Relaxed surfaces of Li2CdSiSe4 (Pmn21)

Miller indices refer to the conventional cell with roughly a = 7.9 Å, b = 7.0 Å, c = 6.5 Å. A slab's termination, or an adsorbate's site, needn't be the most stable one. Unless it was free, the lattice is the bulk crystal's, which may come from another functional.

A (010) slab (4 Cd, 8 Li, 16 Se and 4 Si atoms), relaxed in r2SCAN+rVV10:
32
Lattice="6.5673 0 0 0 7.924 0 0 0 26.0168" pbc="T T F"
Se 4.009 1.823 6.854
Se 4.009 6.101 6.854
Li 6.421 1.993 7.378
Li 6.421 5.931 7.378
Se 1.071 0 8.03
Si 3.363 0 8.046
Cd 3.449 3.962 8.339
Se 0.759 3.962 8.564
Se 4.024 0 10.229
Cd 0.102 0 10.477
Si 0.061 3.962 10.723
Se 4.362 3.962 10.808
Li 3.35 1.901 11.723
Li 3.35 6.023 11.723
Se 0.847 2.154 11.859
Se 0.847 5.77 11.859
Se 4.131 1.808 14.157
Se 4.131 6.116 14.157
Li 0.066 2.061 14.293
Li 0.066 5.863 14.293
Se 1.079 0 15.208
Si 3.344 0 15.294
Cd 3.386 3.962 15.54
Se 0.74 3.962 15.787
Se 4.043 0 17.453
Cd 0.165 0 17.678
Si 0.079 3.962 17.971
Se 4.355 3.962 17.987
Li 3.138 1.969 18.639
Li 3.138 5.955 18.639
Se 0.726 2.139 19.163
Se 0.726 5.785 19.163

A (120) slab (8 Cd, 16 Li, 32 Se and 8 Si atoms), relaxed in r2SCAN+rVV10:
64
Lattice="6.5673 0 0 0 17.3073 0 0 0 28.1192" pbc="T T F"
Se 4.043 0.468 6.891
Li 6.437 1.09 7.29
Se 0.697 3.419 7.305
Cd 3.099 2.655 7.914
Se 3.991 14.468 8.433
Se 1.054 16.688 8.615
Si 3.347 16.61 8.722
Li 6.413 14.599 8.95
Si 0.104 4.232 9.355
Se 4.363 4.287 9.465
Se 0.756 6.333 9.593
Li 3.215 6.486 9.715
Se 4.027 10.651 10.192
Li 6.458 10.957 10.593
Se 3.992 0.326 10.664
Cd 3.426 13.18 10.697
Se 0.741 13.274 10.835
Cd 0.091 0.391 10.866
Se 0.858 2.922 11.104
Li 3.386 2.762 11.233
Se 4.194 7.448 11.821
Li 0.146 7.13 11.883
Se 1.105 9.418 12.027
Si 3.376 9.559 12.074
Si 0.061 14.193 12.798
Li 3.363 16.513 12.847
Se 4.363 14.25 12.902
Se 0.846 16.316 13.024
Li 0.102 3.668 13.44
Se 4.15 3.461 13.548
Cd 3.392 6.021 13.903
Se 4.033 10.474 14.045
Se 0.75 6.001 14.075
Cd 0.109 10.454 14.217
Se 0.866 13.014 14.571
Li 3.386 12.807 14.679
Se 4.129 0.159 15.095
Se 1.079 2.225 15.217
Si 3.345 2.282 15.321
Li 0.079 17.269 15.272
Si 0.092 6.916 16.045
Se 4.389 7.057 16.092
Li 3.43 9.345 16.236
Se 0.91 9.027 16.298
Li 0.102 13.713 16.886
Se 4.142 13.553 17.015
Se 4.025 3.201 17.284
Cd 3.374 16.084 17.254
Cd 0.143 3.295 17.423
Li 3.175 5.518 17.526
Se 0.709 16.15 17.455
Se 0.744 5.824 17.927
Li 6.499 9.989 18.404
Se 4.04 10.142 18.526
Se 1.079 12.188 18.654
Si 3.387 12.243 18.764
Li 3.129 1.877 19.169
Si 0.064 17.172 19.397
Se 4.338 17.095 19.504
Se 0.707 2.008 19.686
Cd 6.383 13.82 20.206
Se 3.98 13.057 20.814
Li 3.153 15.385 20.83
Se 0.76 16.007 21.228

A (110) slab (4 Cd, 8 Li, 16 Se and 4 Si atoms), relaxed in r2SCAN+rVV10:
32
Lattice="6.5673 0 0 0 10.544 0 0 0 23.7543" pbc="T T F"
Se 0.689 2.437 6.964
Se 4.071 10.098 7.507
Li 6.489 0.193 7.678
Cd 3.098 1.944 7.773
Se 0.747 5.938 8.179
Li 3.205 6.1 8.278
Si 0.107 3.871 8.643
Se 4.368 3.957 8.758
Se 1.086 9.548 9.501
Si 3.362 9.634 9.622
Se 4.161 7.569 10.086
Li 0.134 7.333 10.154
Se 0.879 3.181 10.709
Li 3.408 3.134 10.955
Se 3.992 0.656 11.146
Cd 0.079 0.699 11.236
Cd 3.362 6.868 12.518
Se 0.708 6.91 12.609
Li 0.124 4.433 12.8
Se 4.163 4.385 13.045
Li 3.417 0.234 13.6
Se 0.877 10.542 13.668
Si 0.079 8.476 14.132
Se 4.369 8.562 14.254
Se 1.085 3.609 14.996
Si 3.39 3.696 15.111
Li 6.489 1.467 15.476
Se 4.03 1.628 15.575
Cd 6.382 5.622 15.982
Li 3.206 7.374 16.077
Se 0.787 8.013 16.247
Se 3.973 5.13 16.79

A (230) slab (12 Cd, 24 Li, 48 Se and 12 Si atoms), relaxed in r2SCAN+rVV10 with the first 48 atoms held:
96
Lattice="6.5673 0 0 0 27.5436 0 0 0 28.3401" pbc="T T F"
Li 0.014 7.464 11.231
Si 0.032 14.392 11.228
Se 4.117 21.077 11.24
Li 0.014 21.302 11.192
Se 0.833 16.509 11.278
Cd 3.323 23.609 11.289
Se 4.343 14.472 11.364
Se 0.688 23.656 11.369
Se 3.971 10.82 12.968
Cd 0.04 10.867 13.049
Se 1.06 20.005 12.974
Li 3.298 13.175 13.145
Se 0.833 13.399 13.098
Se 4.117 17.968 13.06
Si 3.316 20.084 13.109
Li 3.298 27.013 13.107
Se 4.117 3.886 13.241
Li 0.014 4.111 13.193
Li 0.014 17.816 13.232
Si 0.032 24.745 13.229
Cd 3.323 6.418 13.29
Se 0.833 26.861 13.279
Se 0.688 6.465 13.371
Se 4.343 24.824 13.365
Se 1.06 2.814 14.975
Se 3.971 21.173 14.969
Se 4.117 0.777 15.061
Si 3.316 2.893 15.111
Li 3.298 9.821 15.108
Cd 0.04 21.22 15.05
Li 3.298 23.527 15.147
Se 0.833 23.751 15.099
Li 0.014 0.625 15.233
Si 0.032 7.554 15.231
Se 4.117 14.238 15.243
Li 0.014 14.463 15.195
Se 0.833 9.67 15.28
Cd 3.323 16.77 15.291
Se 4.343 7.633 15.366
Se 0.688 16.817 15.372
Se 3.971 3.981 16.971
Se 1.06 13.166 16.977
Cd 0.04 4.029 17.051
Li 3.298 6.336 17.148
Se 0.833 6.56 17.1
Se 4.117 11.129 17.062
Si 3.316 13.245 17.112
Li 3.298 20.174 17.109
Se 3.997 0.154 7.016
Se 0.625 3.154 7.097
Li 6.376 0.841 7.358
Cd 3.018 2.432 7.766
Se 3.927 24.578 8.888
Se 1.008 26.836 8.855
Si 3.301 26.744 8.964
Si 0.026 4.166 9.06
Se 0.649 6.288 9.076
Li 3.102 6.387 9.081
Se 4.031 10.577 9.113
Se 4.284 4.199 9.157
Se 0.614 13.471 9.215
Li 6.451 11.127 9.354
Li 6.343 24.807 9.38
Cd 3.035 12.85 9.836
Se 3.948 0.386 10.81
Se 0.787 3.063 10.944
Se 1.054 9.68 10.942
Cd 0.051 0.517 11.005
Li 3.313 2.869 11.067
Se 4.099 7.573 11.054
Si 3.328 9.697 11.095
Li 3.249 16.686 11.114
Li 6.533 10.952 17.226
Si 0.045 17.941 17.245
Se 0.816 20.065 17.286
Li 0.029 24.769 17.273
Cd 3.335 27.121 17.335
Se 4.338 17.958 17.398
Se 4.071 24.575 17.396
Se 0.665 27.252 17.53
Cd 6.319 14.787 18.504
Li 3.059 2.831 18.96
Li 3.167 16.51 18.986
Se 3.898 14.167 19.126
Se 0.748 17.06 19.228
Se 1 23.439 19.183
Se 3.933 21.349 19.264
Li 6.386 21.25 19.259
Si 3.31 23.471 19.28
Si 0.018 0.893 19.376
Se 4.292 0.801 19.485
Se 0.644 3.06 19.452
Cd 6.302 25.206 20.574
Li 3.092 26.796 20.982
Se 3.908 24.484 21.243
Se 0.713 27.483 21.324

A (100) slab (4 Cd, 8 Li, 16 Se and 4 Si atoms), relaxed in r2SCAN+rVV10:
32
Lattice="6.5673 0 0 0 6.956 0 0 0 30.3048" pbc="T T F"
Li 6.328 4.933 7.007
Se 3.974 4.44 7.161
Se 3.981 0.956 8.706
Se 1.091 5.575 8.947
Si 3.416 5.697 8.879
Cd 6.336 0.72 9.707
Li 3.453 2.271 10.799
Se 4.144 4.721 10.847
Li 0.078 4.634 11.05
Se 0.965 2.3 11.396
Se 4.383 1.449 13.023
Cd 3.351 5.978 13.035
Se 0.691 5.992 13.115
Si 0.072 1.216 13.202
Se 0.843 2.276 15.048
Li 3.358 2.269 15.143
Li 0.074 4.687 15.162
Se 4.126 4.68 15.257
Si 3.356 5.74 17.102
Se 3.975 0.964 17.19
Cd 0.067 0.978 17.27
Se 1.1 5.507 17.282
Se 4.249 4.656 18.909
Li 3.361 2.322 19.255
Se 0.86 2.235 19.457
Li 0.17 4.685 19.506
Cd 3.052 6.236 20.598
Si 0.133 1.259 21.426
Se 4.374 1.381 21.358
Se 0.697 6 21.599
Se 0.691 2.516 23.144
Li 3.044 2.023 23.298

A (010) slab (6 Cd, 12 Li, 24 Se and 6 Si atoms), relaxed in r2SCAN+rVV10 with the first 16 atoms held:
48
Lattice="6.5673 0 0 0 7.924 0 0 0 32.9728" pbc="T T F"
Se 4.117 1.801 14.146
Se 4.117 6.123 14.146
Li 0.014 2.019 14.218
Li 0.014 5.905 14.218
Se 1.06 0 15.101
Si 3.316 0 15.258
Cd 3.323 3.962 15.466
Se 0.688 3.962 15.56
Se 3.971 0 17.413
Cd 0.04 0 17.506
Si 0.032 3.962 17.715
Se 4.343 3.962 17.872
Li 3.298 1.943 18.755
Se 0.833 2.161 18.827
Se 0.833 5.763 18.827
Li 3.298 5.981 18.755
Se 4 1.823 6.817
Se 4 6.101 6.817
Li 6.412 1.996 7.333
Li 6.412 5.928 7.333
Se 1.06 0 7.977
Si 3.351 0 8.009
Cd 3.437 3.962 8.301
Se 0.747 3.962 8.521
Se 4.01 0 10.193
Cd 0.09 0 10.42
Si 0.049 3.962 10.679
Se 4.35 3.962 10.771
Li 3.346 1.899 11.7
Li 3.346 6.025 11.7
Se 0.837 2.151 11.808
Se 0.837 5.773 11.808
Se 4.121 1.811 21.165
Se 4.121 6.113 21.165
Li 0.062 2.063 21.273
Li 0.062 5.861 21.273
Se 1.066 0 22.202
Si 3.332 0 22.293
Cd 3.374 3.962 22.553
Se 0.726 3.962 22.779
Se 4.03 0 24.452
Cd 0.153 0 24.672
Si 0.068 3.962 24.964
Se 4.344 3.962 24.996
Li 3.128 1.966 25.64
Li 3.128 5.958 25.64
Se 0.716 2.139 26.155
Se 0.716 5.785 26.155
